Relaxed structures: amorphous C56B44 at 2.471 g/cm³

A learned potential made each cell by melting and quenching, and DFT then relaxed it at 0 K.

A cell of the glass, at a fixed density (44 B and 56 C atoms), relaxed in r2SCAN+rVV10:
100
Lattice="9.1722 0 0 0 9.1722 0 0 0 9.1722" pbc="T T T"
C 7.681 1.036 0.096
C 1.036 0.369 0.332
C 0.998 3.098 0.337
B 3.789 3.408 0.333
C 2.153 8.432 0.288
C 5.254 6.351 0.437
C 6.208 8.377 0.401
C 4.945 7.671 0.491
C 6.701 5.955 0.619
C 7.46 3.403 0.676
B 8.773 0.179 0.846
B 4.25 5.3 0.803
C 1.433 7.039 0.816
B 2.234 3.787 0.867
B 7.465 7.502 0.964
B 3.593 8.379 1.028
B 6.935 2.029 1.084
B 2.532 5.81 1.116
B 1.052 1.66 1.305
B 8.958 3.119 1.352
C 6.806 4.599 1.431
B 5.27 4.197 1.713
B 0.401 7.327 2.098
C 8.442 8.399 2.054
B 3.147 2.947 2.163
C 5.931 1.754 2.336
C 4.797 2.933 2.468
B 3.864 5.504 2.461
C 3.766 8.921 2.461
C 1.936 1.836 2.557
C 9.04 3.949 2.688
C 2.658 4.486 2.694
B 5.105 0.485 2.888
B 0.28 2.227 2.896
C 7.615 4.587 2.864
B 0.97 5.011 3.054
B 2.94 0.908 3.208
C 0.326 6.392 3.35
B 7.069 2.192 3.379
B 8.02 9.051 3.406
B 7.927 6.032 3.49
C 4.531 6.401 3.5
B 3.486 7.649 3.476
C 8.35 1.377 3.756
B 5.422 3.335 3.877
C 6.902 3.718 3.939
C 2.027 4.271 4.043
B 0.624 3.569 4.099
C 5.039 0.416 4.423
C 5.439 6.665 4.528
C 6.96 6.762 4.476
B 0.979 7.006 4.633
C 2.42 7.686 4.644
C 3.611 0.915 4.722
C 7.296 8.334 4.717
B 8.63 1.793 5.283
C 4.929 2.98 5.314
C 2.627 4.471 5.269
B 2.415 9.123 5.265
C 6.132 0.126 5.35
B 7.5 3.554 5.389
C 9.134 3.307 5.493
B 8.592 8.289 5.643
C 3.965 1.946 5.702
B 4.087 4.29 5.716
B 7.797 6.328 5.867
B 3.268 7.149 5.92
C 4.857 7.117 5.861
C 0.09 6.896 5.988
C 0.027 0.398 6.216
B 6.747 1.333 6.206
C 1.456 0.594 6.318
C 6.153 2.819 6.276
B 5.109 8.546 6.429
C 1.949 4.384 6.551
C 0.749 3.708 6.7
C 8.145 1.167 6.843
B 5.409 5.95 6.806
B 7.013 4 7.138
C 4.464 4.825 7.102
C 6.987 5.691 7.068
B 3.562 1.654 7.202
C 2.594 6.876 7.249
C 1.996 1.407 7.317
B 1.037 6.762 7.289
C 4.169 0.01 7.525
B 5.161 3.486 7.529
B 2.917 5.214 7.595
C 8.338 1.883 8.126
B 0.212 3.353 8.133
B 2.976 8.177 8.069
C 7.815 3.348 8.324
B 5.039 1.017 8.427
C 4.465 2.487 8.443
C 7.366 6.118 8.405
B 1.022 1.652 8.52
C 0.517 6.743 8.759
C 6.373 0.391 8.933
C 8.349 7.007 8.941
C 2.992 4.812 9.136

A cell of the glass, at a fixed density (44 B and 56 C atoms), relaxed in r2SCAN+rVV10:
100
Lattice="9.1722 0 0 0 9.1722 0 0 0 9.1722" pbc="T T T"
C 8.473 0.191 0.033
B 4.072 3.101 0.039
C 0.685 5.526 0.293
B 3.292 0.723 0.442
C 1.929 0.013 0.469
B 5.747 0.002 0.738
C 9.111 4.405 0.674
B 3.179 5.429 0.823
C 6.496 7.429 0.96
C 1.763 5.935 1.219
B 6.739 2.783 1.341
C 4.444 0.294 1.427
C 5.133 3.074 1.363
B 8.311 8.91 1.502
C 4.552 5.562 1.7
B 4.273 1.777 1.847
C 6.85 8.65 1.829
B 5.937 6.287 1.852
B 1.723 8.696 1.936
C 8.873 4.009 2.064
C 4.52 4.162 2.316
C 7.842 3.123 2.374
C 1.533 6.277 2.522
C 0.283 8.537 2.475
B 4.201 8.51 2.611
C 3.103 2.184 2.789
B 4.031 6.597 2.788
B 0.13 7.026 2.848
B 3.115 3.684 2.986
C 6.722 6.023 3.124
C 6.307 8.643 3.178
C 2.862 8.878 3.186
B 0.051 4.908 3.342
C 2.501 1.134 3.398
C 2.689 6.18 3.536
C 8.161 6.197 3.47
B 0.219 0.393 3.63
B 7.339 2.365 3.583
B 5.404 7.448 3.589
C 5.032 4.097 3.8
C 2.515 4.702 4.027
B 6.907 0.378 4.241
C 8.244 1.21 4.155
B 5.988 5.258 4.239
B 6.058 3.071 4.405
C 1.531 0.759 4.472
B 1.985 7.095 4.609
C 2.403 8.569 4.619
C 1.079 4.729 4.672
B 3.837 4.371 4.812
B 8.564 6.281 4.961
C 0.891 6.215 5.315
B 5.503 7.008 5.288
B 1.038 1.758 5.57
C 8.677 1.836 5.55
C 6.157 5.557 5.744
B 3.294 0.021 5.813
C 6.595 0.357 5.79
B 5.638 1.56 5.93
C 6.359 8.106 5.897
C 4.155 1.338 5.951
C 6.322 3.089 5.979
B 0.837 3.819 6.035
B 3.446 2.687 6.143
B 8.098 0.533 6.211
B 7.839 2.973 6.225
C 7.566 6.029 6.186
C 4.106 4.142 6.301
C 7.57 7.471 6.291
C 1.934 2.735 6.363
C 5.612 4.346 6.59
C 1.305 6.566 6.716
C 8.614 8.346 6.764
C 8.764 3.958 6.995
C 2.594 6.263 7.202
C 8.322 5.334 7.341
C 3.229 8.749 7.304
B 3.215 4.853 7.376
C 0.692 7.773 7.418
B 4.354 0.715 7.741
C 3.421 7.32 7.699
B 2.091 2.382 7.913
B 0.356 6.11 8.037
C 5.899 4.692 8.176
B 1.895 8.585 8.156
B 7.135 5.621 8.299
C 5.824 0.257 8.361
C 4.578 6.959 8.378
B 8.364 8.014 8.419
C 3.459 1.894 8.585
C 0.806 2.3 8.65
B 5.788 7.858 8.573
B 7.136 0.978 8.797
B 8.734 3.245 8.756
C 3.401 4.458 8.839
B 4.684 5.485 8.797
C 7.221 7.043 8.905
C 7.269 2.538 9.049
B 6.05 3.413 8.987
B 0.646 0.874 9.146

A cell of the glass, at a fixed density (44 B and 56 C atoms), relaxed in r2SCAN+rVV10:
100
Lattice="9.1722 0 0 0 9.1722 0 0 0 9.1722" pbc="T T T"
B 1.951 0.341 0.107
B 2.856 6.235 0.066
B 8.664 1.604 0.399
B 6.453 9.031 0.444
B 3.249 3.55 0.515
B 0.533 4.031 0.514
B 4.216 1.142 0.555
C 5.867 5.226 0.586
C 6.611 6.453 0.749
B 4.606 8.711 0.731
C 1.789 3.017 0.781
B 3.967 7.119 1.21
C 4.212 2.47 1.341
B 0.375 6.479 1.313
C 0.213 4.933 1.745
C 2.08 0.358 1.759
C 5.983 4.454 1.776
B 2.529 6.363 1.81
B 1.443 1.879 1.878
C 7.465 8.96 1.868
C 8.993 1.811 2.025
B 3.717 0.377 2.053
B 5.498 2.991 2.119
B 2.939 3.181 2.147
C 6.934 6.571 2.076
C 8.47 0.521 2.532
C 1.226 7.158 2.453
C 7.39 7.745 2.629
C 8.584 4.265 2.714
C 3.978 6.474 2.658
B 3.075 4.988 2.789
C 6.555 5.39 2.833
B 1.341 5.579 2.822
C 1.653 8.531 2.784
C 8.401 2.89 2.853
C 6.128 2.145 3.282
C 4.416 0.191 3.419
B 5.28 6.03 3.621
C 5.716 0.897 3.723
C 7.771 5.031 3.713
B 4.323 7.663 3.747
B 2.571 3.332 3.864
C 7.451 2.53 3.988
C 2.002 4.77 3.996
C 7.897 7.74 4.004
B 8.682 9.139 4.054
B 1.976 0.109 4.238
C 3.406 0.782 4.541
B 8.309 6.305 4.492
B 6.71 0.359 4.807
C 7.904 1.375 4.883
C 3.369 2.293 4.908
B 7.695 3.862 4.861
B 5.451 7.141 4.94
C 0.734 0.148 5.152
C 6.721 8.031 5.214
C 5.473 5.531 5.299
C 1.838 5.568 5.253
C 3.899 7.64 5.315
B 4.283 4.571 5.434
C 4.518 3.046 5.517
C 9.098 3.875 5.607
C 9.132 1.468 5.833
B 0.334 5.355 5.817
B 3.769 9.102 5.826
B 2.641 6.799 5.852
C 6.713 4.957 5.993
C 0.619 2.789 6.072
C 3.038 5.185 6.143
B 4.344 6.39 6.298
B 7.921 6.059 6.373
B 0.651 8.268 6.373
B 2.992 2.037 6.542
C 5.528 2.72 6.464
C 7.332 7.632 6.509
C 6.601 3.714 6.712
C 1.737 7.38 6.966
C 1.831 2.936 7.113
C 3.83 0.767 7.164
C 8.451 8.438 7.186
B 8.958 0.683 7.278
B 2.69 4.309 7.348
B 5.339 1.454 7.359
B 6.296 7.333 7.637
C 4.893 6.732 7.698
B 7.639 3.358 7.909
B 8.902 5.637 7.902
C 1.682 6.915 8.292
C 8.795 4.234 8.448
B 1.429 2.365 8.513
B 8.393 7.695 8.534
C 3.438 0.23 8.593
C 0.618 1.025 8.621
C 6.392 1.107 8.559
B 4.79 5.407 8.632
C 7.413 2.044 8.726
C 3.427 4.678 8.683
B 4.005 7.575 8.689
C 0.374 6.834 8.973
C 6.922 7.521 9.008

A cell of the glass, at a fixed density (44 B and 56 C atoms), relaxed in r2SCAN+rVV10:
100
Lattice="9.1722 0 0 0 9.1722 0 0 0 9.1722" pbc="T T T"
C 4.983 1.669 0.115
B 5.832 3.059 0.173
C 0.898 1.946 0.348
B 8.541 1.545 0.448
C 8.705 4.56 0.473
C 4.957 4.432 0.647
C 6.663 6.503 0.572
B 3.327 7.558 0.726
C 3.569 4.185 0.77
C 1.823 8.736 0.912
C 4.726 8.365 1.048
B 3.805 1.72 1.196
B 7.462 5.302 1.163
B 8.469 7.882 1.229
C 0.825 7.742 1.277
B 1.452 2.921 1.423
C 3.049 3.035 1.474
B 6.988 2.899 1.565
B 5.532 7.148 1.577
C 0.35 4.067 1.783
C 7.96 1.732 1.949
C 1.393 6.63 1.925
C 2.771 6.763 1.962
B 4.17 0.221 2.091
B 2.355 0.514 2.072
C 6.977 4.283 2.313
B 5.358 4.699 2.384
B 0.529 5.502 2.517
B 8.462 3.28 2.652
C 8.051 8.262 2.714
C 5.19 6.27 2.79
B 7.553 0.569 3.023
B 3.754 2.673 2.958
C 1.55 1.424 3.095
B 3.569 6.33 3.235
C 4.801 0.805 3.319
B 9.095 1.73 3.311
C 4.439 3.957 3.466
C 8.635 5.975 3.527
B 7.435 4.964 3.628
C 3.232 4.853 3.684
C 8.236 7.413 3.789
C 6.192 0.672 3.902
C 2.518 2.019 4.021
C 2.02 4.487 4.225
B 5.698 6.354 4.213
B 3.895 1.44 4.384
C 2.965 7.161 4.507
B 0.84 5.545 4.584
B 5.275 4.093 4.794
B 6.42 8.556 4.806
C 6.487 5.034 4.859
C 1.636 6.993 4.926
B 8.704 1.273 4.989
C 2.133 3.15 4.976
B 8.63 3.073 5.131
B 6.182 1.622 5.151
C 5.327 7.555 5.238
C 7.857 7.978 5.245
C 3.909 7.931 5.287
C 4.68 1.851 5.732
C 7.489 2.134 5.715
B 0.988 2.404 5.686
C 9.058 4.646 5.755
B 7.683 5.436 5.816
B 1.149 8.201 5.766
C 8.974 8.994 5.766
C 3.099 3.748 5.98
C 4.514 3.375 6.085
C 3.54 8.791 6.334
C 7.491 6.904 6.405
B 5.934 6.771 6.486
C 4.34 0.79 6.802
B 0.954 5.182 6.818
C 2.55 4.777 6.879
C 2.195 8.595 6.947
C 1.051 1.746 7.064
B 5.501 4.194 7.062
B 8.932 0.678 7.155
B 7.283 2.149 7.293
C 5.183 5.722 7.407
B 3.632 5.798 7.51
C 1.69 0.566 7.724
B 8.274 7.097 7.749
C 0.521 6.502 7.774
B 1.883 7.236 7.821
C 6.606 3.42 7.853
C 4.656 0.879 8.13
C 1.652 4.225 8.119
B 1.191 2.759 8.216
C 7.847 0.979 8.259
B 0.495 5.217 8.615
C 2.984 6.555 8.675
B 6.871 9 8.769
B 7.551 3.68 8.992
B 5.56 5.647 8.963
C 5.366 0.07 9.141
C 1.523 0.617 9.095
B 2.628 5.093 9.109
C 7.556 7.627 9.11

A cell of the glass, at a fixed density (44 B and 56 C atoms), relaxed in r2SCAN+rVV10:
100
Lattice="9.1722 0 0 0 9.1722 0 0 0 9.1722" pbc="T T T"
C 6.937 3.676 0.07
B 2.216 3.964 0.126
B 2.441 5.876 0.332
C 2.371 0.807 0.43
B 0.615 3.308 0.357
C 5.326 6.903 0.549
B 6.89 6.919 0.473
B 8.312 8.79 0.53
B 4.184 5.86 0.562
B 5.007 8.496 0.621
B 6.104 0.856 0.664
B 8.849 1.469 0.735
C 0.103 6.525 0.651
C 3.392 8.899 0.667
C 1.482 6.918 0.785
C 5.087 2.117 1.009
C 7.569 0.834 1.331
C 7.49 3.919 1.311
B 3.242 4.649 1.255
C 8.169 7.38 1.297
B 1.223 1.096 1.489
C 9.01 3.931 1.539
B 2.326 8.005 1.474
B 4.547 0.754 1.632
B 0.209 5.435 1.881
B 5.235 3.177 2.136
B 0.214 2.553 2.404
C 6.58 4.008 2.478
C 3.222 4.502 2.737
C 7.667 0.704 2.908
C 1.665 1.728 2.897
C 8.359 7.383 2.857
B 1.086 0.066 2.968
B 3.237 1.98 3.118
C 4.005 3.365 3.119
C 2.245 8.128 3.076
C 0.312 6.313 3.216
C 4.205 0.735 3.273
B 6.383 5.309 3.335
C 8.726 8.801 3.442
C 8.237 2.061 3.454
B 6.339 0.176 3.61
B 6.934 2.925 3.641
C 1.747 6.795 3.6
C 7.085 6.804 3.561
C 5.984 7.835 3.594
C 4.662 7.486 3.736
C 3.595 8.566 3.724
B 2.817 5.65 3.77
C 4.299 6.145 4.074
B 1.353 1.967 4.378
C 5.377 1.06 4.458
B 4.634 3.665 4.591
C 5.31 5.195 4.574
B 8.999 5.689 4.602
C 5.831 2.531 4.73
C 8.969 2.014 4.87
C 7.602 6.51 5.021
C 8.631 8.81 5.007
B 2.136 4.556 5.099
C 0.577 4.393 5.151
C 2.644 2.161 5.252
B 2.137 6.438 5.265
B 3.163 8.711 5.282
B 8.717 3.393 5.593
C 3.28 3.489 5.567
C 8.844 0.849 5.741
B 6.314 5.887 5.704
C 8.229 7.663 5.708
B 4.724 0.629 5.83
C 3.043 0.948 5.819
C 0.952 5.633 5.935
C 3.044 7.442 6.115
B 6.142 2.896 6.233
C 7.494 3.554 6.586
C 3.704 3.504 6.996
B 6.32 4.446 7.225
B 8.388 7.622 7.239
C 4.905 0.474 7.318
C 6.155 5.997 7.285
B 3.43 0.982 7.361
B 8.913 0.977 7.357
C 5.075 3.342 7.425
C 0.757 5.683 7.351
C 3.481 7.351 7.454
C 2.518 3.671 7.779
B 2.117 5.173 7.923
B 1.515 2.577 8.137
B 7.848 3.273 8.063
C 7.302 6.702 8.053
B 7.103 8.358 8.139
C 8.595 8.893 8.145
C 3.326 6.12 8.208
B 4.917 6.41 8.162
B 8.881 6.181 8.298
B 4.061 8.574 8.25
C 5.82 0.069 8.373
C 2.357 1.328 8.362
C 9.043 2.309 8.41
B 5.514 3.041 8.973

A cell of the glass, at a fixed density (44 B and 56 C atoms), relaxed in r2SCAN+rVV10:
100
Lattice="9.1722 0 0 0 9.1722 0 0 0 9.1722" pbc="T T T"
C 0.132 8.717 0.034
C 5.224 6.549 0.092
C 3.467 3.219 0.243
B 2.791 8.44 0.281
B 8.906 4.23 0.401
C 1.968 6.024 0.601
B 5.025 2.778 0.697
C 2.821 0.717 0.893
C 5.615 1.287 0.87
C 6.023 3.887 1.123
C 4.515 5.75 1.095
B 8.358 7.987 1.09
B 0.361 0.607 1.224
B 0.625 5.641 1.173
C 8.352 1.654 1.399
B 2.461 3.797 1.387
C 7.539 4.168 1.403
B 4.288 0.829 1.551
C 0.854 4.002 1.552
B 3.052 5.716 1.596
C 2.687 7.473 1.587
C 6.998 1.059 1.676
B 8.65 3.11 1.738
C 8.721 6.555 1.719
C 7.217 8.712 1.837
B 4.183 7.069 1.931
C 1.715 0.585 2.01
B 7.529 5.63 2.044
C 5.264 4.827 2.051
C 1.785 8.18 2.622
C 2.862 4.603 2.723
C 6.213 5.723 2.836
B 0.373 7.383 2.772
B 6.1 8.257 2.76
B 1.325 4.518 3.039
C 5.355 6.992 2.988
C 4.383 0.865 3.135
B 6.986 0.582 3.156
B 1.999 1.455 3.271
C 4.246 4.339 3.288
C 5.498 0.226 3.76
C 3.45 1.739 3.764
B 4.555 2.947 3.959
B 4.337 6.653 4.086
B 8.354 3.434 4.218
C 8.953 7.206 4.193
B 2.08 8.169 4.23
C 8.79 1.908 4.332
C 0.362 4.587 4.259
C 6.292 5.186 4.341
C 7.899 0.793 4.487
C 1.025 1.5 4.519
C 4.763 5.244 4.567
B 8.812 8.657 4.736
C 5.854 2.691 4.795
C 6.917 3.819 4.762
C 9.019 5.972 4.792
C 3.075 7.118 4.794
B 6.367 1.198 4.979
C 1.119 9.143 5.059
B 5.644 8.737 5.207
B 7.064 6.159 5.321
B 3.156 1.957 5.366
B 0.884 3.777 5.54
C 1.649 2.394 5.643
C 6.495 7.55 5.779
C 4.064 5.222 5.917
C 3.101 6.346 5.966
B 7.499 4.448 6.273
B 8.616 5.819 6.309
C 3.833 1.054 6.37
B 5.007 2.171 6.381
B 5.337 0.518 6.534
C 1.265 0.002 6.656
C 0.066 4.314 6.712
B 2.852 0.024 7.042
B 1.298 1.552 6.969
C 4.306 4.447 7.047
C 5.351 3.445 7.105
C 6.675 7.815 7.131
B 2.715 6.673 7.438
C 6.694 3.804 7.565
C 8.973 6.697 7.608
B 0.482 8.166 7.766
C 5.794 8.791 7.796
B 0.628 5.334 7.858
C 7.71 2.821 7.951
B 7.499 6.893 8.018
C 3.239 8.034 8.018
B 0.026 3.438 8.107
C 7.605 1.519 8.331
B 3.338 4.422 8.322
C 1.047 2.146 8.378
C 2.173 5.566 8.363
B 4.729 7.798 8.414
B 6.279 0.791 8.646
B 9.029 1.066 8.714
B 6.62 4.613 9.022
C 6.532 6.135 8.953
B 2.424 2.025 9.168
